Relaxed point defects in MgF2 (Pbcn)

Each is one defect in a periodic cell, named by the atoms that it adds and removes. Nearby atoms may have rearranged, and its site needn't be the most stable one. Unless it was free, the lattice is the bulk crystal's, which may come from another functional.

One interstitial O atom (F64Mg32O, charge -2), loosely relaxed in r2SCAN:
97
Lattice="9.1637 -5.5541 0 9.1637 5.5541 0 0 -5.5541 10.0897" pbc="T T T"
F 5.927 -3.467 0.266
F 10.318 -0.581 0.35
F 1.089 -0.635 0.449
F 5.644 -0.621 0.425
F 10.332 2.185 0.358
F 10.439 -3.401 0.452
F 14.83 -0.6 0.499
F 5.788 2.161 0.501
Mg 9.192 -4.68 1.295
Mg 2.29 -1.945 1.305
Mg 11.482 -1.851 1.297
Mg 16.04 -1.896 1.331
Mg 4.553 0.843 1.282
Mg 9.222 0.834 1.303
Mg 6.817 -1.942 1.358
Mg 13.825 1.074 1.374
F 8.276 -0.735 1.962
F 7.896 -3.471 2.108
F 12.538 -3.399 2.098
F 17.34 -0.676 2.111
F 3.461 -0.593 2.128
F 12.773 -0.639 2.138
F 12.18 1.911 2.054
F 7.926 2.093 2.123
F 5.08 -2.539 2.286
F 5.632 0.64 2.91
F 5.716 -4.916 3.029
F 10.212 -4.902 2.984
F 1.224 -2.162 2.968
F 10.468 -2.168 2.964
F 15.038 -2.148 3.01
F 10.137 0.587 3.033
F 6.705 -1.612 3.512
Mg 4.769 -1.06 3.731
Mg 9.187 -6.465 3.823
Mg 11.558 -3.689 3.785
Mg 13.804 -0.842 3.802
Mg 6.901 1.827 3.807
Mg 11.393 1.835 3.83
Mg 7.031 -3.603 3.923
Mg 8.966 -1.169 3.888
F 7.998 -5.176 4.626
F 12.814 -4.979 4.597
F 17.148 -2.254 4.628
F 3.353 -2.178 4.613
F 12.603 -2.14 4.627
F 8.087 0.527 4.686
F 12.71 0.631 4.661
O 8.334 -2.625 5.045
F 10.237 -6.19 5.445
F 5.622 -6.218 5.518
F 10.743 -3.552 5.534
F 1.249 -3.421 5.511
F 5.785 -3.43 5.503
F 15.033 -3.448 5.484
F 10.295 -0.636 5.494
F 5.63 -0.71 5.59
Mg 9.04 -4.298 6.108
Mg 6.942 -7.446 6.282
Mg 11.47 -7.412 6.304
Mg 4.587 -4.685 6.344
Mg 13.78 -4.724 6.313
Mg 6.993 -1.981 6.34
Mg 11.526 -1.921 6.298
Mg 9.205 0.804 6.307
F 8.116 -6.152 7.122
F 17.159 -3.417 7.121
F 12.694 -6.166 7.222
F 3.343 -3.4 7.166
F 12.632 -3.383 7.228
F 8.139 -0.621 7.238
F 12.715 -0.637 7.187
F 7.895 -3.449 7.429
F 10.205 -4.836 7.937
F 5.888 -7.661 7.963
F 10.426 -7.649 8
F 1.087 -4.898 8.017
F 5.607 -4.895 8.044
F 14.855 -4.899 7.991
F 10.462 -2.109 7.983
F 5.824 -2.118 8.063
Mg 4.611 -6.45 8.846
Mg 9.164 -6.322 8.776
Mg 11.47 -3.659 8.83
Mg 2.302 -3.597 8.848
Mg 16.143 -3.623 8.783
Mg 13.796 -6.356 8.899
Mg 9.198 -0.888 8.871
Mg 6.826 -3.638 8.958
F 7.969 -7.651 9.657
F 12.537 -7.661 9.699
F 3.534 -4.902 9.677
F 8.112 -4.896 9.736
F 12.755 -4.853 9.724
F 17.354 -4.894 9.686
F 12.523 -2.134 9.724
F 7.91 -2.095 9.757

One interstitial O atom (F64Mg32O, charge -1, atomic moments summing to 0.9 μB), loosely relaxed in r2SCAN:
97
Lattice="9.1637 -5.5541 0 9.1637 5.5541 0 0 -5.5541 10.0897" pbc="T T T"
F 5.881 -3.476 0.3
F 10.433 -3.408 0.445
F 5.65 -0.627 0.409
F 10.299 -0.61 0.392
F 10.363 2.178 0.382
F 1.078 -0.635 0.451
F 14.825 -0.629 0.471
F 5.823 2.132 0.457
Mg 9.181 -4.678 1.286
Mg 2.303 -1.923 1.301
Mg 6.824 -1.941 1.307
Mg 11.499 -1.882 1.288
Mg 16.045 -1.914 1.299
Mg 4.576 0.843 1.286
Mg 9.205 0.865 1.266
Mg 13.812 0.974 1.344
F 8.212 -0.676 1.962
F 7.9 -3.442 2.114
F 12.533 -3.413 2.116
F 17.311 -0.66 2.119
F 3.492 -0.607 2.137
F 12.759 -0.644 2.136
F 12.295 1.985 2.068
F 7.935 2.113 2.122
F 5.257 -2.468 2.429
F 5.648 0.624 2.931
F 5.71 -4.952 3.009
F 10.201 -4.899 2.977
F 15.014 -2.16 2.979
F 1.234 -2.146 2.972
F 10.455 -2.14 2.95
F 10.172 0.616 2.985
F 6.825 -1.557 3.746
Mg 9.178 -6.442 3.81
Mg 11.504 -3.674 3.797
Mg 4.761 -1.017 3.759
Mg 9.087 -0.943 3.785
Mg 13.781 -0.875 3.807
Mg 6.89 1.866 3.802
Mg 11.433 1.87 3.816
Mg 6.959 -3.615 3.855
F 12.748 -4.952 4.623
F 3.371 -2.167 4.629
F 12.545 -2.155 4.648
F 17.112 -2.179 4.636
F 12.72 0.632 4.648
F 8.091 -5.03 4.674
F 8.131 0.625 4.671
O 8.297 -2.394 4.914
F 5.642 -6.218 5.499
F 10.237 -6.212 5.48
F 10.494 -3.481 5.509
F 1.261 -3.418 5.497
F 5.832 -3.431 5.492
F 15.009 -3.443 5.48
F 10.287 -0.615 5.473
F 5.573 -0.676 5.621
Mg 6.905 -7.478 6.305
Mg 11.494 -7.458 6.317
Mg 4.6 -4.693 6.327
Mg 9.164 -4.686 6.321
Mg 13.741 -4.704 6.322
Mg 6.926 -1.926 6.339
Mg 11.479 -1.917 6.313
Mg 9.206 0.832 6.322
F 17.134 -3.428 7.141
F 8.142 -6.222 7.169
F 12.671 -6.178 7.226
F 3.364 -3.42 7.169
F 12.543 -3.409 7.187
F 8.142 -0.632 7.215
F 12.714 -0.649 7.171
F 7.938 -3.47 7.259
F 5.861 -7.683 7.976
F 10.429 -7.691 8.003
F 1.088 -4.915 8.014
F 5.638 -4.911 8.01
F 10.236 -4.912 7.994
F 14.819 -4.905 7.994
F 5.845 -2.132 8.038
F 10.433 -2.133 7.995
Mg 4.605 -6.438 8.84
Mg 16.099 -3.653 8.8
Mg 9.185 -6.42 8.851
Mg 13.782 -6.386 8.878
Mg 11.479 -3.654 8.853
Mg 2.316 -3.631 8.853
Mg 6.872 -3.649 8.883
Mg 9.197 -0.881 8.868
F 7.948 -7.694 9.685
F 12.541 -7.684 9.695
F 3.547 -4.914 9.682
F 8.14 -4.909 9.682
F 12.736 -4.886 9.721
F 17.329 -4.91 9.687
F 7.931 -2.126 9.717
F 12.523 -2.134 9.708

One interstitial O atom (F64Mg32O, charge +1, atomic moments summing to 0.9 μB), loosely relaxed in r2SCAN:
97
Lattice="9.1637 -5.5541 0 9.1637 5.5541 0 0 -5.5541 10.0897" pbc="T T T"
F 5.807 -3.422 0.407
F 10.388 -3.402 0.401
F 1.03 -0.645 0.427
F 5.613 -0.635 0.414
F 10.199 -0.636 0.398
F 14.787 -0.642 0.39
F 10.365 2.118 0.384
F 5.718 2.169 0.508
Mg 2.265 -1.944 1.234
Mg 11.447 -1.898 1.249
Mg 9.158 -4.666 1.259
Mg 6.845 -1.919 1.265
Mg 16.008 -1.889 1.276
Mg 4.51 0.839 1.271
Mg 9.143 0.859 1.257
Mg 13.744 0.857 1.253
F 7.921 -3.409 2.116
F 12.471 -3.417 2.089
F 3.483 -0.667 2.079
F 8.088 -0.642 2.097
F 12.697 -0.648 2.104
F 17.259 -0.638 2.072
F 7.893 2.129 2.081
F 12.495 2.111 2.077
F 5.632 -4.915 2.949
F 10.203 -4.935 2.924
F 1.238 -2.201 2.898
F 10.379 -2.14 2.927
F 14.981 -2.135 2.949
F 5.588 0.628 2.919
F 10.197 0.616 2.929
F 5.812 -2.152 2.968
Mg 9.156 -6.506 3.689
Mg 11.434 -3.639 3.746
Mg 4.519 -0.874 3.729
Mg 6.894 -3.665 3.783
Mg 9.143 -0.874 3.771
Mg 13.742 -0.881 3.783
Mg 6.843 1.88 3.762
Mg 11.467 1.864 3.751
F 8.162 -4.966 4.595
F 12.633 -4.923 4.599
F 3.397 -2.211 4.612
F 17.083 -2.173 4.603
F 12.486 -2.142 4.622
F 8.085 0.62 4.633
F 12.715 0.626 4.634
F 7.883 -2.119 4.662
F 10.302 -6.367 5.324
F 1.286 -3.485 5.444
F 10.408 -3.475 5.448
F 14.947 -3.424 5.434
F 5.537 -0.567 5.384
F 5.653 -6.195 5.464
F 10.166 -0.685 5.474
F 5.958 -3.444 5.598
Mg 9.375 -4.957 6.142
Mg 6.763 -1.661 6.241
Mg 11.514 -7.56 6.285
Mg 6.852 -7.522 6.276
Mg 4.571 -4.736 6.314
Mg 13.677 -4.657 6.275
Mg 11.447 -1.914 6.295
Mg 9.17 0.884 6.296
F 8.184 -6.308 7.1
F 12.689 -6.222 7.121
O 7.719 -4.047 7.135
F 12.458 -3.429 7.149
F 17.073 -3.43 7.142
F 8.444 -2.843 7.116
F 12.692 -0.67 7.143
F 3.381 -3.45 7.17
F 8.063 -0.553 7.174
F 10.173 -4.909 7.935
F 14.776 -4.932 7.934
F 5.807 -7.703 7.964
F 10.427 -7.696 7.952
F 1.037 -4.904 7.982
F 5.593 -4.95 8.014
F 5.875 -2.156 7.95
F 10.425 -2.085 8.016
Mg 4.549 -6.469 8.836
Mg 9.166 -6.472 8.834
Mg 13.731 -6.421 8.81
Mg 2.283 -3.655 8.832
Mg 11.444 -3.659 8.832
Mg 16.013 -3.655 8.816
Mg 9.145 -0.827 8.865
Mg 6.687 -3.686 9.005
F 8.079 -4.917 9.636
F 7.87 -2.168 9.648
F 7.898 -7.693 9.671
F 12.505 -7.696 9.657
F 3.509 -4.935 9.666
F 12.682 -4.929 9.656
F 17.254 -4.905 9.685
F 12.495 -2.171 9.676

One interstitial O atom (F128Mg64O), relaxed in r2SCAN:
193
Lattice="-9.1637 0 -10.0897 -9.1637 0 10.0897 -9.1637 11.1081 0" pbc="T T T"
Mg -9.161 0.867 -8.826
Mg -11.455 3.638 -8.833
Mg -13.734 6.421 -8.823
Mg -16.026 9.196 -8.833
F -10.4 2.137 -7.983
F -14.787 4.908 -7.978
F -14.99 7.677 -7.974
F -19.383 10.476 -7.972
F -8.114 0.641 -7.151
F -12.498 3.417 -7.151
F -17.086 8.969 -7.159
F -12.69 6.194 -7.142
Mg -11.448 1.904 -6.31
Mg -13.741 4.682 -6.303
Mg -16.041 7.46 -6.306
Mg -18.324 10.238 -6.307
F -10.209 0.639 -5.459
F -5.644 0.644 -5.466
F -14.985 3.417 -5.458
F -10.396 3.409 -5.466
F -14.806 6.184 -5.462
F -10.195 6.17 -5.488
F -19.562 8.966 -5.463
F -14.994 8.975 -5.461
F -12.498 2.142 -4.637
F -7.911 2.118 -4.629
F -17.28 4.907 -4.633
F -12.695 4.911 -4.618
F -17.085 7.686 -4.629
F -12.556 7.695 -4.641
F -21.835 10.476 -4.642
F -17.278 10.458 -4.631
Mg -13.723 0.876 -3.781
Mg -9.158 0.858 -3.783
Mg -4.598 0.883 -3.789
Mg -16.041 3.637 -3.787
Mg -11.446 3.633 -3.786
Mg -6.858 3.622 -3.781
Mg -9.11 6.336 -3.821
Mg -18.325 6.419 -3.785
Mg -13.775 6.409 -3.785
Mg -20.612 9.196 -3.787
Mg -16.039 9.198 -3.78
Mg -11.535 9.248 -3.798
O -10.627 7.53 -3.056
F -10.158 4.847 -2.952
F -23.891 10.473 -2.961
F -14.984 2.133 -2.94
F -10.405 2.117 -2.941
F -5.824 2.131 -2.926
F -19.376 4.915 -2.939
F -14.808 4.902 -2.937
F -19.563 7.686 -2.939
F -14.995 7.688 -2.935
F -19.37 10.458 -2.935
F -14.809 10.478 -2.939
F -9.395 8.191 -2.579
F -8.11 0.635 -2.104
F -12.677 0.651 -2.102
F -3.551 0.657 -2.109
F -17.081 3.427 -2.109
F -12.495 3.424 -2.109
F -7.918 3.403 -2.107
F -8.039 6.141 -2.114
F -17.274 6.198 -2.109
F -12.734 6.196 -2.103
F -21.653 8.97 -2.108
F -17.086 8.972 -2.103
F -12.551 8.998 -2.09
Mg -16.036 1.907 -1.267
Mg -11.443 1.914 -1.259
Mg -6.879 1.908 -1.253
Mg -18.325 4.688 -1.263
Mg -13.754 4.675 -1.264
Mg -9.147 4.684 -1.255
Mg -20.61 7.461 -1.261
Mg -16.038 7.465 -1.256
Mg -22.89 10.238 -1.257
Mg -18.326 10.24 -1.256
Mg -13.771 10.265 -1.251
Mg -11.54 7.463 -1.204
F -14.793 0.632 -0.425
F -10.203 0.648 -0.411
F -5.644 0.648 -0.401
F -1.051 0.643 -0.409
F -19.571 3.423 -0.42
F -14.982 3.41 -0.416
F -10.397 3.425 -0.413
F -5.82 3.412 -0.41
F -19.366 6.197 -0.417
F -14.801 6.19 -0.411
F -10.213 6.215 -0.433
F -5.611 6.175 -0.409
F -19.562 8.972 -0.41
F -14.994 8.979 -0.41
F -10.451 8.997 -0.4
F -24.04 8.926 -0.343
F -17.087 2.134 0.41
F -12.501 2.144 0.411
F -7.923 2.138 0.424
F -3.339 2.131 0.413
F -21.853 4.905 0.419
F -17.271 4.912 0.412
F -12.692 4.92 0.406
F -8.114 4.914 0.423
F -21.639 7.674 0.427
F -17.084 7.69 0.419
F -7.914 7.692 0.391
F -26.445 10.467 0.43
F -21.838 10.479 0.42
F -17.275 10.466 0.421
F -12.712 10.475 0.423
F -12.539 7.701 0.455
Mg -13.74 0.871 1.252
Mg -9.16 0.865 1.269
Mg -4.586 0.874 1.268
Mg -16.035 3.638 1.253
Mg -11.451 3.648 1.257
Mg -6.868 3.648 1.266
Mg -18.325 6.423 1.261
Mg -13.76 6.407 1.272
Mg -9.164 6.431 1.253
Mg -20.611 9.197 1.268
Mg -16.038 9.199 1.269
Mg -11.467 9.219 1.281
F -14.985 2.132 2.1
F -10.403 2.136 2.106
F -5.823 2.138 2.114
F -19.372 4.904 2.091
F -14.792 4.899 2.107
F -10.214 4.918 2.102
F -19.559 7.689 2.124
F -14.989 7.685 2.108
F -10.41 7.694 2.102
F -23.962 10.474 2.101
F -19.372 10.466 2.116
F -14.799 10.469 2.116
F -12.701 0.647 2.934
F -8.112 0.638 2.949
F -3.531 0.645 2.936
F -17.082 3.405 2.924
F -12.5 3.419 2.93
F -7.92 3.42 2.941
F -17.264 6.184 2.929
F -12.695 6.19 2.935
F -8.119 6.199 2.931
F -21.671 8.974 2.942
F -17.083 8.97 2.948
F -12.505 8.976 2.95
Mg -16.035 1.906 3.777
Mg -11.457 1.91 3.781
Mg -6.87 1.91 3.787
Mg -18.325 4.665 3.754
Mg -13.74 4.676 3.783
Mg -9.165 4.689 3.779
Mg -20.614 7.462 3.798
Mg -16.026 7.457 3.781
Mg -11.454 7.46 3.781
Mg -22.926 10.245 3.77
Mg -18.326 10.236 3.796
Mg -13.74 10.25 3.787
F -10.215 0.645 4.629
F -5.627 0.645 4.636
F -14.974 3.404 4.628
F -10.403 3.418 4.626
F -14.782 6.187 4.623
F -10.212 6.196 4.628
F -19.595 8.994 4.64
F -14.971 8.972 4.623
F -17.249 4.872 5.422
F -12.682 4.908 5.449
F -21.892 10.497 5.443
F -12.509 2.143 5.456
F -7.923 2.129 5.457
F -17.043 7.659 5.463
F -12.498 7.684 5.459
F -17.286 10.444 5.491
Mg -9.175 0.875 6.305
Mg -11.45 3.646 6.305
Mg -13.728 6.404 6.301
Mg -15.983 9.207 6.307
F -10.406 2.15 7.149
F -14.771 4.888 7.144
F -14.956 7.673 7.146
F -19.434 10.513 7.157
F -8.145 0.68 7.982
F -12.499 3.416 7.98
F -12.684 6.186 7.983
F -16.78 9.184 8.124
Mg -11.452 1.907 8.825
Mg -13.735 4.675 8.832
Mg -15.976 7.464 8.838
Mg -18.323 10.246 8.829

One interstitial O atom (F128Mg64O, charge +2, atomic moments summing to 1.9 μB), relaxed in r2SCAN:
193
Lattice="-9.1637 0 -10.0897 -9.1637 0 10.0897 -9.1637 11.1081 0" pbc="T T T"
Mg -13.739 6.431 -8.862
Mg -9.155 0.862 -8.827
Mg -11.448 3.628 -8.845
Mg -16.036 9.183 -8.83
F -10.392 2.141 -7.975
F -14.821 4.928 -8.044
F -14.974 7.676 -7.977
F -19.375 10.472 -7.977
F -8.111 0.617 -7.154
F -12.49 3.427 -7.128
F -12.698 6.176 -7.116
F -17.075 8.957 -7.146
Mg -13.822 4.649 -6.437
Mg -11.447 1.873 -6.328
Mg -16.047 7.453 -6.317
Mg -18.33 10.224 -6.313
F -5.655 0.607 -5.457
F -14.764 6.137 -5.472
F -10.158 6.224 -5.456
F -19.556 8.952 -5.462
F -10.205 0.642 -5.446
F -14.931 3.417 -5.439
F -10.405 3.424 -5.449
F -14.95 8.915 -5.434
F -12.501 2.141 -4.634
F -7.911 2.097 -4.629
F -17.249 4.89 -4.629
F -17.042 7.645 -4.612
F -12.598 7.708 -4.639
F -17.269 10.434 -4.648
F -21.847 10.462 -4.622
F -12.498 5.015 -4.468
Mg -13.744 0.84 -3.778
Mg -9.123 0.801 -3.779
Mg -4.593 0.867 -3.79
Mg -16.047 3.6 -3.781
Mg -6.816 3.568 -3.786
O -11.45 6.22 -3.775
Mg -8.867 6.298 -3.824
Mg -18.323 6.392 -3.779
Mg -20.608 9.175 -3.783
Mg -16.062 9.205 -3.769
Mg -11.503 9.357 -3.814
Mg -11.346 3.428 -3.738
Mg -13.978 6.47 -3.748
F -10.087 4.787 -2.982
F -14.749 4.869 -2.956
F -10.464 7.43 -3.039
F -10.356 2.037 -2.877
F -14.966 2.126 -2.933
F -5.811 2.1 -2.916
F -19.356 4.877 -2.938
F -19.559 7.66 -2.941
F -15.021 7.737 -2.869
F -19.358 10.432 -2.934
F -14.777 10.44 -2.942
F -23.955 10.454 -2.928
F -12.689 0.646 -2.107
F -8.087 0.602 -2.1
F -3.501 0.581 -2.135
F -17.07 3.391 -2.104
F -12.44 3.436 -2.115
F -7.913 3.398 -2.118
F -17.25 6.165 -2.104
F -8.087 6.157 -2.082
F -12.751 6.256 -2.086
F -12.447 8.923 -2.139
F -21.661 8.956 -2.106
F -17.1 8.957 -2.093
Mg -16.034 1.871 -1.264
Mg -18.318 4.659 -1.259
Mg -20.607 7.441 -1.269
Mg -22.896 10.225 -1.262
Mg -13.748 10.224 -1.258
Mg -11.443 1.856 -1.207
Mg -6.866 1.876 -1.248
Mg -13.756 4.606 -1.232
Mg -9.106 4.635 -1.191
Mg -16.078 7.462 -1.214
Mg -18.324 10.222 -1.247
Mg -11.503 7.479 -1.106
F -10.21 6.18 -0.454
F -14.787 0.621 -0.422
F -10.205 0.608 -0.385
F -5.615 0.623 -0.414
F -1.041 0.616 -0.415
F -19.559 3.393 -0.415
F -14.98 3.375 -0.414
F -10.393 3.399 -0.409
F -5.827 3.4 -0.419
F -19.364 6.173 -0.415
F -14.77 6.174 -0.448
F -5.621 6.184 -0.429
F -10.404 8.945 -0.417
F -24.153 8.965 -0.42
F -19.558 8.95 -0.419
F -14.98 8.956 -0.406
F -17.081 2.111 0.404
F -12.511 2.146 0.418
F -7.922 2.118 0.419
F -3.33 2.116 0.42
F -21.858 4.901 0.428
F -17.265 4.893 0.429
F -12.67 4.918 0.391
F -8.101 4.909 0.444
F -21.653 7.688 0.42
F -17.085 7.677 0.448
F -7.921 7.674 0.412
F -26.438 10.446 0.424
F -12.685 10.446 0.403
F -21.848 10.472 0.406
F -17.27 10.453 0.429
F -12.543 7.703 0.477
Mg -20.606 9.215 1.23
Mg -9.153 0.846 1.281
Mg -13.744 0.86 1.251
Mg -4.575 0.85 1.259
Mg -16.024 3.605 1.251
Mg -11.445 3.632 1.279
Mg -6.876 3.613 1.253
Mg -18.322 6.402 1.254
Mg -13.759 6.389 1.281
Mg -9.153 6.417 1.281
Mg -16.028 9.201 1.273
Mg -11.456 9.217 1.306
F -14.977 2.111 2.102
F -10.398 2.116 2.113
F -5.796 2.14 2.117
F -19.387 4.908 2.121
F -14.792 4.883 2.1
F -10.201 4.903 2.102
F -19.554 7.688 2.092
F -14.984 7.672 2.096
F -10.406 7.682 2.097
F -19.372 10.443 2.13
F -23.966 10.453 2.088
F -14.785 10.459 2.115
F -12.704 0.629 2.93
F -3.523 0.627 2.932
F -17.07 3.361 2.91
F -12.492 3.403 2.94
F -12.694 6.172 2.939
F -8.102 6.177 2.946
F -21.673 8.974 2.926
F -17.082 8.952 2.949
F -8.107 0.623 2.952
F -7.889 3.408 2.953
F -17.301 6.179 2.974
F -12.497 8.962 2.96
Mg -18.288 4.592 3.721
Mg -20.617 7.506 3.691
Mg -22.95 10.243 3.748
Mg -16.026 1.872 3.771
Mg -11.453 1.885 3.786
Mg -6.856 1.884 3.78
Mg -13.734 4.658 3.791
Mg -9.159 4.661 3.789
Mg -11.449 7.438 3.792
Mg -15.996 7.459 3.762
Mg -18.315 10.221 3.791
Mg -13.734 10.229 3.792
F -5.615 0.634 4.635
F -14.964 3.368 4.621
F -10.388 3.383 4.633
F -14.798 6.171 4.63
F -10.198 6.173 4.63
F -14.973 8.963 4.631
F -10.227 0.589 4.655
F -19.606 8.935 4.673
F -17.217 4.815 5.389
F -17.056 7.685 5.438
F -21.9 10.481 5.41
F -12.502 2.113 5.461
F -7.898 2.106 5.454
F -12.69 4.887 5.466
F -12.498 7.672 5.463
F -17.275 10.436 5.465
Mg -9.141 0.852 6.305
Mg -11.444 3.619 6.308
Mg -13.729 6.401 6.306
Mg -16.009 9.197 6.308
F -14.803 4.891 7.146
F -14.998 7.664 7.145
F -10.396 2.091 7.152
F -19.338 10.389 7.166
F -8.097 0.602 7.975
F -12.499 3.386 7.985
F -12.692 6.173 7.987
F -17.129 8.907 7.961
Mg -11.449 1.883 8.827
Mg -13.738 4.661 8.824
Mg -16.008 7.459 8.842
Mg -18.297 10.232 8.855
